Relaxed structures: Fm-3m BaF2(110) on Fm-3m SrS(100)

2 cells of BaF2(110) on 3 of SrS(100), with [1-10] along [011]; the film is strained by +3.8% and −2.1% in the plane and −0.9% along its normal. The learned potential PET-MAD placed the film on the substrate, for up to three pairs of terminations. DFT then relaxed up to 6 Å on each side of the interface, with the rest of the substrate held and the rest of the film rigid, and the same atoms of each slab alone.

The interface (18 Ba, 36 F, 18 S and 18 Sr atoms), relaxed in r2SCAN+rVV10:
90
Lattice="4.2603 0 0 0 12.7808 0 0 0 50.4" pbc="T T F"
S 0.004 0.003 7.665
Sr 2.134 2.133 7.711
S 0.004 4.264 7.665
Sr 2.134 6.393 7.711
S 0.004 8.524 7.665
Sr 2.134 10.653 7.711
Sr 0.005 0.004 10.653
S 2.133 2.134 10.668
Sr 0.005 4.264 10.653
S 2.133 6.395 10.668
Sr 0.005 8.524 10.653
S 2.133 10.655 10.668
S 0 0 13.675
Sr 2.13 2.13 13.675
S 0 4.26 13.675
Sr 2.13 6.39 13.675
S 0 8.521 13.675
Sr 2.13 10.651 13.675
Sr 0 0 16.687
S 2.13 2.13 16.687
Sr 0 4.26 16.687
S 2.13 6.39 16.687
Sr 0 8.521 16.687
S 2.13 10.651 16.687
Sr 2.131 2.088 19.709
S 0.001 4.261 19.678
Sr 2.131 6.388 19.664
S 0.001 8.516 19.677
Sr 2.131 10.689 19.709
S 0.001 12.779 19.768
Sr 0.001 4.35 22.623
Sr 0.001 8.424 22.62
S 2.131 2.152 22.682
S 2.131 6.388 22.708
S 2.131 10.622 22.681
Sr 0.001 12.775 23.091
F 0.001 4.465 25.206
F 0.001 8.299 25.202
F 0.001 1.403 25.426
F 0.001 11.357 25.426
Ba 2.131 2.988 25.59
Ba 2.13 9.771 25.587
Ba 0 6.378 27.294
F 2.131 4.805 27.517
F 2.131 7.951 27.514
F 2.131 1.545 27.717
F 2.131 11.209 27.718
Ba 0 12.767 27.661
F 0.001 4.838 29.663
F 0.001 7.912 29.66
F 0.001 1.63 29.781
Ba 2.131 3.241 29.764
Ba 2.131 9.509 29.763
F 0.001 11.12 29.781
F 2.13 1.587 31.9
F 2.132 4.771 31.901
Ba 0.001 6.374 31.9
F 2.13 7.977 31.9
F 2.132 11.161 31.901
Ba 0.001 12.764 31.9
F 0.002 1.575 34.058
Ba 2.131 3.179 34.058
F 0 4.782 34.058
F 0.002 7.966 34.058
Ba 2.131 9.569 34.058
F 0 11.172 34.058
F 2.13 1.587 36.215
F 2.132 4.771 36.216
Ba 0.001 6.374 36.216
F 2.13 7.977 36.215
F 2.132 11.161 36.216
Ba 0.001 12.764 36.216
F 0.001 1.563 38.394
Ba 2.13 3.179 38.358
F 0.001 4.793 38.394
F 0.001 7.954 38.394
Ba 2.13 9.569 38.358
F 0.001 11.184 38.394
F 2.13 1.602 40.534
F 2.132 4.757 40.532
F 2.13 7.992 40.534
F 2.132 11.148 40.532
Ba 4.259 6.375 40.633
Ba 4.259 12.765 40.633
Ba 2.131 3.178 42.572
Ba 2.131 9.568 42.572
F 0.005 1.691 42.683
F 0.003 4.66 42.67
F 0.005 8.082 42.683
F 0.003 11.05 42.67

The strained slab of Fm-3m BaF2(110) alone (18 Ba and 36 F atoms), relaxed in r2SCAN+rVV10:
54
Lattice="4.2603 0 0 0 12.7808 0 0 0 30.72" pbc="T T F"
F 0.007 1.663 6.741
F 0.005 4.619 6.746
F 0.001 8.118 6.736
Ba 2.134 3.142 6.849
Ba 2.129 9.597 6.849
F 0 11.075 6.75
Ba 4.259 6.37 8.761
Ba 4.259 12.761 8.806
F 2.131 1.591 8.898
F 2.133 4.753 8.874
F 2.13 7.989 8.873
F 2.131 11.151 8.899
F 0.001 1.565 11.029
F 0.001 4.794 11.017
F 0.001 7.944 11.017
F 0.001 11.173 11.03
Ba 2.129 3.182 11.059
Ba 2.129 9.557 11.059
F 2.13 1.581 13.201
F 2.133 4.765 13.202
Ba 0.001 6.369 13.202
F 2.13 7.972 13.201
F 2.133 11.156 13.202
Ba 0.001 12.759 13.202
F 0.003 1.57 15.36
Ba 2.131 3.173 15.359
F 0 4.777 15.359
F 0.003 7.96 15.36
Ba 2.131 9.564 15.359
F 0 11.167 15.359
F 2.13 1.581 17.517
F 2.133 4.765 17.517
Ba 0.001 6.369 17.517
F 2.13 7.972 17.517
F 2.133 11.156 17.517
Ba 0.001 12.759 17.517
F 0.001 1.558 19.695
Ba 2.13 3.173 19.66
F 0.001 4.788 19.695
F 0.001 7.948 19.695
Ba 2.13 9.564 19.66
F 0.001 11.178 19.695
F 2.131 1.597 21.835
F 2.132 4.752 21.834
F 2.131 7.987 21.835
F 2.132 11.142 21.834
Ba 4.26 6.369 21.935
Ba 4.26 12.76 21.935
Ba 2.131 3.173 23.873
Ba 2.131 9.563 23.873
F 0.005 1.686 23.984
F 0.003 4.654 23.971
F 0.005 8.076 23.984
F 0.003 11.045 23.971
